Relaxed structures from a DFT study of the Σ11 (554)/(-1-18)[1-10] asymmetric tilt grain boundary in bcc Nb

They can include metastable forms and reference structures, such as a clean host or a free molecule. Learned potentials proposed many of the starting structures, and made any amorphous part.

One form of the boundary (Nb64), relaxed in r2SCAN:
64
Lattice="4.6718 0 0 -2.3359 9.4884 0.0029 0 -0.5777 26.2421" pbc="T T T"
Nb 0 6.687 0.213
Nb 0 1.356 0.614
Nb 2.336 5.256 1.039
Nb 0 9.355 1.365
Nb 0 3.875 1.911
Nb 2.336 7.877 2.133
Nb 2.336 2.479 2.672
Nb 0 6.385 3.04
Nb 0 1.055 3.427
Nb 2.336 4.938 4.116
Nb 0 9.088 4.135
Nb 2.336 7.71 4.755
Nb 0 3.487 4.858
Nb 2.336 2.112 5.65
Nb 0 6.077 5.751
Nb 0 0.532 6.239
Nb 2.336 6.926 7.144
Nb 0 8.791 7.079
Nb 0 2.64 7.685
Nb 2.336 4.289 7.698
Nb 0 6.395 8.609
Nb 2.336 1.642 9.018
Nb 2.336 8.915 8.988
Nb 0 3.979 9.783
Nb 2.336 6.153 10.129
Nb 0 8.56 10.495
Nb 0 1.355 10.807
Nb 2.336 3.589 11.288
Nb 0 5.95 11.753
Nb 2.336 8.239 12.12
Nb 2.336 1.007 12.441
Nb 0 3.313 12.905
Nb 2.336 5.605 13.338
Nb 0 7.912 13.801
Nb 0 0.68 14.123
Nb 2.336 2.969 14.489
Nb 0 5.33 14.954
Nb 2.336 7.564 15.435
Nb 2.336 0.359 15.747
Nb 0 2.765 16.114
Nb 2.336 4.94 16.459
Nb 0 7.277 17.224
Nb 0 0.003 17.254
Nb 2.336 2.524 17.633
Nb 0 4.63 18.545
Nb 2.336 6.279 18.557
Nb 0 1.993 19.098
Nb 2.336 0.127 19.163
Nb 2.336 8.387 20.004
Nb 2.336 2.841 20.492
Nb 0 6.807 20.593
Nb 2.336 5.432 21.384
Nb 0 1.208 21.487
Nb 2.336 -0.169 22.107
Nb 0 3.98 22.126
Nb 2.336 7.864 22.815
Nb 2.336 2.534 23.203
Nb 0 6.44 23.57
Nb 0 1.042 24.11
Nb 2.336 5.044 24.331
Nb 2.336 -0.436 24.877
Nb 0 3.663 25.203
Nb 2.336 7.563 25.629
Nb 2.336 2.231 26.029

One form of the boundary (Nb65), relaxed in r2SCAN:
65
Lattice="4.6717 0 -0.0038 -2.3359 9.4884 0.0026 0.2028 2.3747 26.6619" pbc="T T T"
Nb 0.04 6.724 0.191
Nb -0.047 1.306 0.601
Nb 2.357 5.326 1.026
Nb -0.011 9.336 1.389
Nb -0.003 3.905 1.841
Nb 2.383 7.88 2.192
Nb 2.259 2.457 2.658
Nb 0.083 6.447 3.138
Nb -0.081 1.026 3.354
Nb 2.366 4.967 3.799
Nb -0.032 9.063 4.218
Nb 0.007 3.625 4.806
Nb 2.688 7.468 5.027
Nb 2.009 2.218 5.647
Nb 1.901 9.946 5.946
Nb 3.15 4.882 6.506
Nb 0.76 6.834 6.508
Nb -0.706 9.353 7.323
Nb 3.85 2.281 7.753
Nb 1.142 4.391 8.004
Nb -1.195 6.792 8.408
Nb 1.377 9.036 8.847
Nb 1.378 1.89 9.346
Nb 3.621 4.225 9.662
Nb 1.251 6.485 10.037
Nb -1.06 8.772 10.464
Nb 3.625 1.624 10.939
Nb 1.299 3.935 11.301
Nb -1.06 6.217 11.689
Nb 1.253 8.497 12.079
Nb 1.262 1.331 12.543
Nb 3.611 3.655 12.944
Nb 1.259 5.933 13.331
Nb -1.094 8.21 13.718
Nb 1.255 10.534 14.119
Nb 1.264 3.369 14.582
Nb 3.577 5.648 14.973
Nb 1.218 7.93 15.361
Nb -1.108 10.241 15.723
Nb 3.577 3.093 16.198
Nb 1.267 5.38 16.625
Nb -1.104 7.64 17
Nb 1.139 9.975 17.316
Nb 1.14 2.829 17.815
Nb 3.712 5.073 18.254
Nb 1.375 7.474 18.658
Nb -1.333 9.584 18.909
Nb 3.223 2.512 19.339
Nb 1.757 5.031 20.154
Nb -0.632 6.983 20.156
Nb 0.616 1.919 20.716
Nb 0.508 9.647 21.015
Nb -0.171 4.397 21.635
Nb 2.51 8.24 21.856
Nb 2.549 2.802 22.444
Nb 0.152 6.898 22.863
Nb 2.598 10.839 23.308
Nb 2.435 5.418 23.524
Nb 0.258 9.408 24.004
Nb 0.134 3.985 24.47
Nb 2.52 7.96 24.821
Nb 2.528 2.529 25.273
Nb 0.16 6.539 25.636
Nb 2.564 10.559 26.061
Nb 2.477 5.141 26.471
